Relaxed crystal structures

Mn3Co4Rh2Ge3 (P-3m1), relaxed in r2SCAN:
{"group": "P-3m1", "cell": {"a": 4.11, "c": 10.144}, "sites": [["Mn", "1a", 0, 0, 0], ["Co", "2d", "1/3", "2/3", 0.0838], ["Ge", "2d", "2/3", "1/3", 0.1592], ["Rh", "2c", 0, 0, 0.2504], ["Mn", "2d", "1/3", "2/3", 0.3411], ["Co", "2d", "2/3", "1/3", 0.4172], ["Ge", "1b", 0, 0, 0.5]]}

Mn2Co3Ge (P-3m1), relaxed in r2SCAN:
{"group": "P-3m1", "cell": {"a": 4.014, "c": 4.939}, "sites": [["Ge", "1a", 0, 0, 0], ["Co", "2d", "1/3", "2/3", 0.1697], ["Mn", "2d", "2/3", "1/3", 0.3323], ["Co", "1b", 0, 0, 0.5]]}

Mn2Co3As (P-3m1), relaxed in r2SCAN:
{"group": "P-3m1", "cell": {"a": 4.027, "c": 4.989}, "sites": [["As", "1a", 0, 0, 0], ["Co", "2d", "1/3", "2/3", 0.165], ["Mn", "2d", "2/3", "1/3", 0.3368], ["Co", "1b", 0, 0, 0.5]]}

Mn2Co2RhAs (P-3m1), relaxed in r2SCAN:
{"group": "P-3m1", "cell": {"a": 4.134, "c": 5.083}, "sites": [["As", "1a", 0, 0, 0], ["Co", "2d", "1/3", "2/3", 0.1634], ["Mn", "2d", "2/3", "1/3", 0.3263], ["Rh", "1b", 0, 0, 0.5]]}

Mn2Co2RhSb (P-3m1), relaxed in r2SCAN:
{"group": "P-3m1", "cell": {"a": 4.231, "c": 5.242}, "sites": [["Sb", "1a", 0, 0, 0], ["Co", "2d", "1/3", "2/3", 0.174], ["Mn", "2d", "2/3", "1/3", 0.3299], ["Rh", "1b", 0, 0, 0.5]]}

Mn2Co2IrSb (P-3m1), relaxed in r2SCAN:
{"group": "P-3m1", "cell": {"a": 4.236, "c": 5.28}, "sites": [["Sb", "1a", 0, 0, 0], ["Co", "2d", "1/3", "2/3", 0.1751], ["Mn", "2d", "2/3", "1/3", 0.3298], ["Ir", "1b", 0, 0, 0.5]]}

Mn2Co3Sb (P-3m1), relaxed in r2SCAN:
{"group": "P-3m1", "cell": {"a": 4.142, "c": 5.135}, "sites": [["Sb", "1a", 0, 0, 0], ["Co", "2d", "1/3", "2/3", 0.1765], ["Mn", "2d", "2/3", "1/3", 0.3405], ["Co", "1b", 0, 0, 0.5]]}

Mn2Co2PdSb (P-3m1), relaxed in r2SCAN:
{"group": "P-3m1", "cell": {"a": 4.285, "c": 5.322}, "sites": [["Sb", "1a", 0, 0, 0], ["Co", "2d", "1/3", "2/3", 0.1744], ["Mn", "2d", "2/3", "1/3", 0.3243], ["Pd", "1b", 0, 0, 0.5]]}

Mn2Co2RhSb (P4/nmm), relaxed in r2SCAN:
{"group": "P4/nmm", "origin": 2, "cell": {"a": 4.223, "c": 9.097}, "sites": [["Rh", "2a", 0.75, 0.25, 0], ["Sb", "2c", 0.25, 0.25, 0.1832], ["Mn", "2c", 0.25, 0.25, 0.8105], ["Co", "4f", 0.75, 0.25, 0.3443], ["Mn", "2c", 0.25, 0.25, 0.4997]]}

Mn2Co2RhSb (P4mm), relaxed in r2SCAN:
{"group": "P4mm", "cell": {"a": 4.231, "c": 9.048}, "sites": [["Co", "2c", 0.5, 0, 0], ["Sb", "1a", 0, 0, 0.1632], ["Mn", "1b", 0.5, 0.5, 0.1628], ["Rh", "2c", 0.5, 0, 0.3415], ["Mn", "1a", 0, 0, 0.5186], ["Mn", "1b", 0.5, 0.5, 0.5152], ["Co", "2c", 0.5, 0, 0.6704], ["Mn", "1a", 0, 0, 0.8317], ["Sb", "1b", 0.5, 0.5, 0.8335]]}
